Relaxed surfaces of Si3N4 (Fd-3m)

Miller indices refer to the conventional cell with roughly a = 7.7 Å. A slab's termination, or an adsorbate's site, needn't be the most stable one. Unless it was free, the lattice is the bulk crystal's, which may come from another functional.

A (100) slab (24 N and 18 Si atoms), relaxed in r2SCAN+rVV10 with the first 14 atoms held:
42
Lattice="5.4609 0 0 0 5.4609 0 0 0 24.396" pbc="T T F"
N 2.811 2.73 10.721
N 5.38 2.73 10.721
N 2.811 0 10.836
N 5.38 0 10.836
Si 4.096 1.365 10.779
Si 4.096 4.096 10.779
Si 1.365 2.73 11.744
Si 0 0 12.709
Si 2.73 0 12.709
N 4.096 1.284 12.652
N 4.096 4.176 12.652
N 1.365 1.284 12.766
N 1.365 4.176 12.766
Si 4.096 2.73 13.675
N 0.116 0 6.844
N 2.615 0 6.844
N 0.479 2.73 6.939
N 2.252 2.73 6.939
Si 1.365 1.193 7.075
Si 1.365 4.268 7.075
Si 4.096 0 7.743
N 4.096 1.472 8.813
Si 0.023 2.73 8.847
Si 2.707 2.73 8.847
N 4.096 3.989 8.813
N 1.365 1.423 8.883
N 1.365 4.038 8.883
Si 1.365 0 9.866
N 0.084 0 14.616
N 2.647 0 14.616
Si 1.365 1.352 14.645
Si 1.365 4.109 14.645
N 0.092 2.73 14.659
N 2.638 2.73 14.659
Si 4.096 0 15.704
Si 2.81 2.73 16.452
Si 5.381 2.73 16.452
N 1.365 1.49 16.57
N 4.096 1.491 16.642
N 1.365 3.971 16.57
N 4.096 3.97 16.642
Si 1.365 0 17.65

A (311) slab (40 N and 30 Si atoms), relaxed in r2SCAN+rVV10 with the first 26 atoms held:
70
Lattice="5.4609 0 0 -2.7304 9.0558 0 0 0 24.8322" pbc="T T F"
N 4.096 3.607 10.422
N 0.081 8.208 10.456
N 2.65 8.208 10.456
Si 4.096 0.412 10.987
N -0.081 1.671 11.517
N 2.811 1.671 11.517
N 1.365 6.272 11.552
N -1.365 6.223 11.655
Si 1.365 4.528 11.86
Si 4.096 2.881 12.151
Si 0 7.409 12.151
Si 2.73 7.409 12.151
Si 1.365 1.235 12.442
N 1.365 8.595 12.647
N -0.081 4.092 12.785
N 2.811 4.092 12.785
N -1.365 8.547 12.75
Si -1.365 5.351 13.315
N -0.081 6.61 13.846
N 2.811 6.61 13.846
N 4.096 2.156 13.88
N 1.365 2.107 13.983
Si 4.096 0.412 14.188
Si 0 3.293 14.479
Si 2.73 3.293 14.479
Si -1.365 7.821 14.479
N -0.006 0.99 6.806
N 2.736 0.99 6.806
N -1.365 5.502 6.921
N 1.365 5.588 7.063
Si 4.096 3.909 7.412
Si 1.365 1.755 7.488
Si -0.03 6.552 7.593
Si 2.76 6.552 7.593
Si 4.096 0.459 7.695
N -1.365 7.703 7.983
N 0.1 3.274 8.054
N 2.631 3.274 8.054
N 1.365 7.78 8.053
Si 1.365 4.555 8.559
N 1.365 1.308 9.236
N 4.096 1.302 9.345
N 0.08 5.775 9.253
N 2.651 5.775 9.253
Si -1.365 8.6 9.483
Si 0.001 2.456 9.807
Si 2.73 2.456 9.807
Si 1.365 7.01 9.819
Si -1.365 5.349 10.143
N 1.365 3.638 10.295
Si 1.365 6.196 14.767
N 4.096 4.451 15.007
N 1.365 4.438 15.053
N -2.656 9.032 15.082
N -0.075 9.032 15.082
Si 1.365 1.205 15.726
N 0.11 2.499 16.253
N 2.621 2.499 16.253
N -1.365 7.05 16.32
N 1.365 7.093 16.36
Si -1.365 5.298 16.627
Si 1.365 3.881 16.751
Si -0.006 8.323 16.752
Si 2.737 8.323 16.752
Si 4.096 1.863 16.874
N 1.365 0.245 17.27
N 4.096 0.285 17.381
N 0.108 4.891 17.462
N 2.623 4.891 17.462
Si 1.365 6.074 17.963

A (210) slab (48 N and 36 Si atoms), relaxed in r2SCAN+rVV10 with the first 34 atoms held:
84
Lattice="7.7228 0 0 -3.8614 8.6344 0 0 0 24.1835" pbc="T T F"
Si 0 3.454 10.339
N 5.849 3.53 10.314
N 0.057 7.745 10.263
Si 1.931 7.771 10.339
N 1.874 3.377 10.365
N 3.804 7.797 10.416
Si 4.827 2.159 10.771
N -0.057 5.155 11.126
N 5.849 0.787 11.228
Si 0 0.863 11.203
N 1.874 0.94 11.177
Si -1.931 5.181 11.203
N 3.919 5.206 11.279
Si -0.965 8.203 11.634
N 0.057 2.565 11.989
N 1.988 6.984 12.041
Si 1.931 2.59 12.066
N 3.804 2.616 12.143
N -1.988 6.831 12.092
Si 3.861 6.908 12.066
Si 0.965 5.612 12.498
Si 5.792 0 12.93
Si 3.861 4.317 12.93
N 5.735 4.394 12.904
N 3.804 8.609 12.853
N 3.919 0.026 13.006
N 1.988 4.24 12.955
Si -0.965 3.022 13.361
N 3.919 6.018 13.716
Si 3.861 1.727 13.793
N 5.735 1.65 13.819
N 1.988 1.804 13.768
Si -1.931 6.044 13.793
N -0.057 6.07 13.87
N 1.927 5.216 6.646
Si 1.214 4.022 7.455
N 5.57 2.766 7.649
N 3.574 7.304 7.647
N 2.091 2.594 7.716
Si 2.006 6.57 7.657
N 0.283 7.046 7.811
Si 3.79 2.825 8.028
Si 6.481 1.488 8.36
N 2.035 0.048 8.606
N -0.101 4.325 8.613
N 3.961 4.373 8.644
N 5.627 0.141 8.727
Si 5.724 4.308 8.683
Si -0.08 8.508 8.681
Si -2.959 7.416 8.878
Si 1.898 1.645 9.351
N 3.765 1.699 9.383
N -1.865 5.98 9.361
Si 0.006 6.079 9.359
N 0.045 1.787 9.486
N 1.879 6.093 9.468
Si 2.896 4.769 9.944
Si 0.961 0.433 14.185
N 3.789 3.394 14.593
Si 1.924 3.47 14.593
N -1.896 7.723 14.648
N 0.072 3.479 14.697
Si 0.04 7.69 14.724
N 1.891 7.872 14.717
Si 2.928 6.477 15.136
N 3.975 0.811 15.503
Si 5.807 1.007 15.46
N 1.916 5.109 15.544
N -0.093 0.908 15.637
N -1.906 5.202 15.626
Si 0.012 5.222 15.724
Si 4.77 3.817 16.158
N 1.804 2.501 16.332
Si -0.076 2.718 16.307
Si -1.916 6.92 16.298
N -0.164 6.859 16.296
N 5.904 2.476 16.421
N 3.968 6.942 16.455
Si 2.746 1.143 16.629
Si 2.089 4.118 17.044
Si -3.714 8.521 17.094
N 0.32 4.186 17.221
N -1.982 8.52 17.316
N 3.701 4.002 17.445

A (311) slab (80 N and 60 Si atoms), relaxed in r2SCAN+rVV10:
140
Lattice="9.4585 0 0 3.1528 10.4567 0 0 0 25.3626" pbc="T T F"
N 5.559 1.297 7.178
Si 5.784 5.386 7.245
N 7.873 8.909 7.185
N 1.043 1.123 7.427
N 6.43 3.875 7.363
N 2.551 6.35 7.407
N 7.158 6.286 7.362
N 1.751 3.72 7.584
N 3.341 9.004 7.576
Si 8.075 10.398 7.812
Si 8.955 1.579 7.936
Si 10.471 6.834 7.932
Si 2.358 2.131 8.113
Si 3.025 4.761 8.117
Si 7.873 4.752 8.088
Si 3.82 7.442 8.136
Si 4.712 9.987 8.131
Si 5.566 2.574 8.189
Si 7.149 7.848 8.191
N 4.633 5.729 8.446
N 3.177 0.467 8.501
N 8.709 3.191 8.548
N 9.428 5.591 8.546
N 3.902 3.146 8.561
N 5.455 8.289 8.554
N 7.989 0.476 8.668
N 10.35 8.285 8.675
Si 11.781 9.316 9.022
Si 10.29 4.003 9.115
N 8.667 10.223 9.662
N 1.634 2.424 9.775
N 6.379 2.38 9.834
N 2.365 4.929 9.78
N 7.198 4.958 9.755
N 3.235 7.63 9.803
N 7.946 7.562 9.834
N 3.995 10.13 9.791
Si 3.9 0.245 10.127
Si 5.535 5.466 10.11
Si 7.073 0.708 10.224
Si 9.447 8.579 10.228
Si 3.159 3.333 10.363
Si 7.885 3.305 10.382
Si 8.682 5.956 10.383
Si 4.714 8.55 10.373
Si 0.792 1.169 10.697
Si 2.363 6.43 10.709
N 9.411 4.29 10.798
N 10.958 9.535 10.781
N 8.589 1.7 10.964
N 3.932 1.771 10.984
N 4.683 4.217 10.967
N 10.152 6.909 10.968
N 5.529 6.967 10.98
N 6.248 9.417 10.993
Si 5.533 2.596 11.491
Si 7.117 7.85 11.494
N 6.348 1.013 12.03
N 8.674 8.72 12.032
N 2.458 3.545 12.087
N 7.096 3.488 12.05
N 7.93 6.239 12.055
N 4.024 8.759 12.099
N 1.632 0.94 12.218
N 3.204 6.156 12.225
Si 10.241 4.042 12.372
Si 11.794 9.276 12.362
Si 3.154 1.905 12.68
Si 7.874 1.865 12.679
Si 3.941 4.515 12.681
Si 4.728 7.126 12.683
Si 9.467 7.166 12.684
Si 5.517 9.744 12.681
Si 7.099 4.988 12.991
Si 8.7 10.211 13
N 4.678 2.875 13.138
N 6.25 8.091 13.145
N 3.858 0.272 13.264
N 8.667 0.31 13.33
N 9.411 2.791 13.308
N 5.424 5.485 13.276
N 10.244 5.543 13.312
N 10.993 8.018 13.333
Si 0.766 1.181 13.868
Si 2.349 6.435 13.871
N 2.353 2.063 14.383
N 7.189 2.122 14.395
N 3.2 4.814 14.396
N 3.95 7.26 14.379
N 8.752 7.33 14.399
N 4.787 10.07 14.369
N 7.93 4.741 14.565
N 9.536 9.953 14.581
Si 5.519 2.601 14.654
Si 7.09 7.862 14.665
Si 3.168 0.481 14.99
Si 8.658 3.075 14.979
Si 4.723 5.698 15
Si 9.455 5.725 14.98
Si 7.894 0.451 15.134
Si 10.267 8.323 15.138
Si 3.982 8.786 15.235
Si 2.347 3.565 15.253
N 9.394 1.469 15.529
N 10.961 6.651 15.528
N 4.647 1.401 15.559
N 5.517 4.102 15.583
N 10.143 4.072 15.608
N 6.248 6.607 15.588
N 7.04 9.358 15.572
N 11.826 9.265 15.701
Si 7.051 5.028 16.247
Si 8.712 10.172 16.341
N 6.991 0.746 16.687
N 9.352 8.554 16.694
N 2.427 0.742 16.809
N 7.912 3.44 16.817
N 8.632 5.84 16.815
N 3.98 5.885 16.802
N 3.249 3.301 16.917
N 4.705 8.564 16.861
Si 0.733 1.183 17.172
Si 4.062 1.589 17.226
Si 4.857 4.269 17.246
Si 2.317 6.456 17.173
Si 5.524 6.9 17.249
Si 6.323 9.5 17.232
Si 9.468 4.278 17.274
Si 6.869 2.197 17.431
Si 8.386 7.452 17.426
Si 2.96 9.089 17.551
N 4.541 0.027 17.786
N 6.131 5.311 17.779
N 6.839 7.908 17.936
N 5.331 2.681 17.956
N 10.183 2.745 18.001
N 10.911 5.156 17.999
Si 2.098 3.645 18.117
N 9.468 0.122 18.178
N 11.781 7.734 18.185
